Relaxed crystal structures

Sc2CuSi3 (Fmmm), relaxed in r2SCAN:
{"group": "Fmmm", "cell": {"a": 7.473, "b": 7.806, "c": 13.52}, "sites": [["Sc", "8f", 0.25, 0.25, 0.25], ["Sc", "8g", 0.243, 0, 0], ["Cu", "8i", 0, 0, 0.3331], ["Si", "8i", 0, 0, 0.169], ["Si", "16m", 0, 0.244, 0.4153]]}

Sc3RhAl3Si2 (P-62m), relaxed in r2SCAN:
{"group": "P-62m", "cell": {"a": 6.592, "c": 4.057}, "sites": [["Sc", "3f", 0.4189, 0, 0], ["Rh", "1a", 0, 0, 0], ["Al", "3g", 0.7602, 0, 0.5], ["Si", "2d", "1/3", "2/3", 0.5]]}

Sc2CuSi2 (C2/m), relaxed in r2SCAN:
{"group": "C2/m", "cell": {"a": 9.858, "b": 3.997, "c": 9.504, "beta": 118.02}, "sites": [["Sc", "4i", 0.0026, 0, 0.3244], ["Sc", "4i", 0.1856, 0, 0.0997], ["Cu", "4i", 0.278, 0, 0.6425], ["Si", "4i", 0.3612, 0, 0.4311], ["Si", "4i", 0.4794, 0, 0.1159]]}

ScMoSi (Pnma), relaxed in r2SCAN:
{"group": "Pnma", "cell": {"a": 7.044, "b": 3.514, "c": 8.182}, "sites": [["Sc", "4c", 0.0442, 0.25, 0.1656], ["Mo", "4c", 0.1253, 0.25, 0.5588], ["Si", "4c", 0.2571, 0.25, 0.8627]]}

ScMoSi (P-62m), relaxed in r2SCAN:
{"group": "P-62m", "cell": {"a": 6.98, "c": 3.588}, "sites": [["Sc", "3f", 0.3965, 0, 0], ["Mo", "3g", 0.7426, 0, 0.5], ["Si", "1a", 0, 0, 0], ["Si", "2d", "1/3", "2/3", 0.5]]}

Sc2CuSi2 (P4/mbm), relaxed in r2SCAN:
{"group": "P4/mbm", "cell": {"a": 6.345, "c": 4.109}, "sites": [["Sc", "4h", 0.3283, 0.8283, 0.5], ["Cu", "2a", 0, 0, 0], ["Si", "4g", 0.1322, 0.6322, 0]]}
